Relaxed crystal structures

BaSr2Ag4 (Immm), relaxed in r2SCAN:
{"group": "Immm", "cell": {"a": 4.405, "b": 4.755, "c": 20.65}, "sites": [["Ba", "2a", 0, 0, 0], ["Sr", "4j", 0.5, 0, 0.3143], ["Ag", "4i", 0, 0, 0.4322], ["Ag", "4j", 0.5, 0, 0.1443]]}

BaPd4Sn2 (I4/mcm), relaxed in r2SCAN:
{"group": "I4/mcm", "cell": {"a": 8.38, "c": 8.376}, "sites": [["Ba", "4a", 0, 0, 0.25], ["Pd", "16l", 0.1461, 0.6461, 0.1638], ["Sn", "8h", 0.3504, 0.8504, 0]]}

Li4BaPd2 (P42/mnm), relaxed in r2SCAN:
{"group": "P4_2/mnm", "cell": {"a": 8.101, "c": 4.301}, "sites": [["Li", "8i", 0.1492, 0.5953, 0], ["Ba", "2a", 0, 0, 0], ["Pd", "4f", 0.2801, 0.2801, 0]]}

Li4BaPd2 (I4/mmm), relaxed in r2SCAN:
{"group": "I4/mmm", "cell": {"a": 6.759, "c": 5.738}, "sites": [["Ba", "2a", 0, 0, 0], ["Pd", "4d", 0, 0.5, 0.25], ["Li", "8h", 0.3036, 0.3036, 0]]}

BaCu2As4 (Fddd), relaxed in r2SCAN:
{"group": "Fddd", "origin": 2, "cell": {"a": 5.825, "b": 10.567, "c": 20.232}, "sites": [["Ba", "8a", 0.125, 0.125, 0.125], ["Cu", "16g", 0.125, 0.125, 0.4996], ["As", "32h", 0.0608, 0.3102, 0.5678]]}

BaCd4Ge2 (P42/mnm), relaxed in r2SCAN:
{"group": "P4_2/mnm", "cell": {"a": 8.705, "c": 4.508}, "sites": [["Cd", "8i", 0.1658, 0.5819, 0], ["Ba", "2a", 0, 0, 0], ["Ge", "4f", 0.2851, 0.2851, 0]]}

BaPd4Bi2 (I4/mcm), relaxed in r2SCAN:
{"group": "I4/mcm", "cell": {"a": 8.561, "c": 8.591}, "sites": [["Ba", "4a", 0, 0, 0.25], ["Pd", "16l", 0.1437, 0.6437, 0.1648], ["Bi", "8h", 0.3466, 0.8466, 0]]}
